Relaxed structures: P63/mmc Hf2S(0001) on P42/mnm GeO2(100)

5 cells of Hf2S(0001) on 4 of GeO2(100), with [1-100] along [001]; the film is strained by +4.6% and −1.4% in the plane and −1.1% along its normal. The learned potential PET-MAD placed the film on the substrate, for up to three pairs of terminations. DFT then relaxed up to 6 Å on each side of the interface, with the rest of the substrate held and the rest of the film rigid, and the same atoms of each slab alone.

The interface (32 Ge, 20 Hf, 64 O and 10 S atoms), relaxed in r2SCAN+rVV10:
126
Lattice="-5.7505 0 0 -2.8753 -8.7991 0 0 0 43.2" pbc="T T F"
O -5.751 -7.196 6.835
O -2.876 -7.196 6.835
O -5.751 -2.797 6.835
O -2.876 -2.797 6.835
Ge -7.189 -6.675 7.807
Ge -4.314 -6.675 7.807
Ge -4.314 -2.275 7.807
Ge -1.438 -2.275 7.807
O -5.75 -5.596 8.578
O -2.875 -5.596 8.578
O -5.75 -1.196 8.578
O -2.875 -1.196 8.578
O -7.188 -7.876 9.192
O -4.313 -7.876 9.192
O -4.313 -3.476 9.192
O -1.438 -3.476 9.192
Ge -5.75 -8.797 10.006
Ge -2.875 -8.797 10.006
Ge -5.75 -4.397 10.006
Ge -2.875 -4.397 10.006
O -7.188 -5.254 10.85
O -4.312 -5.254 10.85
O -4.312 -0.855 10.85
O -1.437 -0.855 10.85
O -5.751 -7.454 11.357
O -2.875 -7.454 11.357
O -5.751 -3.055 11.357
O -2.875 -3.055 11.357
Ge -7.188 -6.599 12.209
Ge -4.313 -6.599 12.209
Ge -4.313 -2.2 12.209
Ge -1.438 -2.2 12.209
O -5.75 -5.744 13.064
O -2.875 -5.744 13.064
O -5.75 -1.344 13.064
O -2.875 -1.344 13.064
O -7.188 -7.943 13.553
O -4.313 -7.943 13.553
O -4.313 -3.544 13.553
O -1.438 -3.544 13.553
Ge -5.75 -4.4 14.408
Ge -2.875 -4.4 14.408
Ge -2.875 0 14.408
Ge 0 0 14.408
O -7.188 -5.255 15.264
O -4.313 -5.255 15.264
O -4.313 -0.856 15.264
O -1.438 -0.856 15.264
O -5.75 -7.455 15.752
O -2.875 -7.455 15.752
O -5.75 -3.055 15.752
O -2.875 -3.055 15.752
Ge -7.188 -6.599 16.608
Ge -4.313 -6.599 16.608
Ge -4.313 -2.2 16.608
Ge -1.438 -2.2 16.608
O -5.75 -5.744 17.464
O -2.875 -5.744 17.464
O -5.75 -1.344 17.464
O -2.875 -1.344 17.464
O -7.188 -7.943 17.952
O -4.313 -7.943 17.952
O -4.313 -3.544 17.952
O -1.438 -3.544 17.952
Ge -5.75 -4.4 18.808
Ge -2.875 -4.4 18.808
Ge -2.875 0 18.808
Ge 0 0 18.808
O -7.185 -5.265 19.65
O -4.314 -5.265 19.651
O -4.312 -0.861 19.654
O -1.436 -0.861 19.655
O -5.75 -7.483 20.181
O -2.873 -7.484 20.177
O -5.747 -3.064 20.174
O -2.873 -3.064 20.166
Ge -7.185 -6.593 21.004
Ge -4.312 -6.594 21.003
Ge -4.308 -2.183 21.006
Ge -1.436 -2.184 21.006
O -5.749 -5.711 21.838
O -2.873 -5.71 21.809
O -2.872 -1.29 21.84
O -5.747 -1.298 21.86
O -4.296 -3.44 22.426
O -1.441 -3.446 22.42
O -7.188 -7.839 22.478
O -4.305 -7.844 22.464
Ge -5.741 -4.361 23.233
Ge -2.87 -4.415 23.227
Ge -5.741 -8.793 23.269
Ge -2.874 -8.782 23.265
O -4.173 -7.193 25.75
O -6.993 -5.484 25.815
O -4.115 -3.711 25.81
O -1.3 -2.003 25.753
Hf -6.054 -3.687 26.543
Hf -3.172 -5.51 26.557
Hf -0.516 -0.203 26.558
Hf -6.011 -7.036 26.728
Hf -3.139 -2.158 26.732
Hf -8.071 -7.236 29.076
Hf -5.143 -5.457 29.111
Hf -2.268 -3.734 29.109
Hf -5.199 -1.956 29.076
Hf -2.279 -0.199 29.07
S -4.251 -7.241 30.799
S -7.127 -5.485 30.796
S -4.251 -3.71 30.796
S -1.375 -1.956 30.802
S -4.245 -0.198 30.779
Hf -8.043 -7.237 32.519
Hf -5.168 -5.477 32.519
Hf -2.293 -3.717 32.519
Hf -5.168 -1.957 32.519
Hf -2.293 -0.197 32.519
Hf -6.085 -7.24 34.917
Hf -3.209 -5.48 34.917
Hf -6.085 -3.72 34.917
Hf -3.209 -1.96 34.917
Hf -0.334 -0.2 34.917
S -4.125 -7.243 36.422
S -7 -5.484 36.422
S -4.125 -3.724 36.422
S -1.25 -1.964 36.422
S -4.125 -0.204 36.422

The strained slab of P63/mmc Hf2S(0001) alone (20 Hf and 10 S atoms), relaxed in r2SCAN+rVV10:
30
Lattice="-5.7505 0 0 -2.8753 -8.7991 0 0 0 23.04" pbc="T T F"
Hf -6.033 -7.24 6.659
Hf -3.158 -5.48 6.659
Hf -6.033 -3.72 6.659
Hf -3.158 -1.96 6.659
Hf -0.283 -0.2 6.659
Hf -8.011 -7.238 8.965
Hf -5.135 -5.479 8.965
Hf -2.26 -3.719 8.965
Hf -5.135 -1.959 8.965
Hf -2.26 -0.199 8.965
S -4.211 -7.237 10.722
S -7.086 -5.477 10.722
S -4.211 -3.717 10.722
S -1.336 -1.958 10.722
S -4.211 -0.198 10.722
Hf -8.004 -7.234 12.456
Hf -5.129 -5.474 12.456
Hf -2.253 -3.714 12.456
Hf -5.129 -1.954 12.456
Hf -2.253 -0.194 12.456
Hf -6.045 -7.237 14.854
Hf -3.17 -5.477 14.854
Hf -6.045 -3.717 14.854
Hf -3.17 -1.957 14.854
Hf -0.295 -0.197 14.854
S -4.085 -7.24 16.359
S -6.961 -5.481 16.359
S -4.085 -3.721 16.359
S -1.21 -1.961 16.359
S -4.085 -0.201 16.359
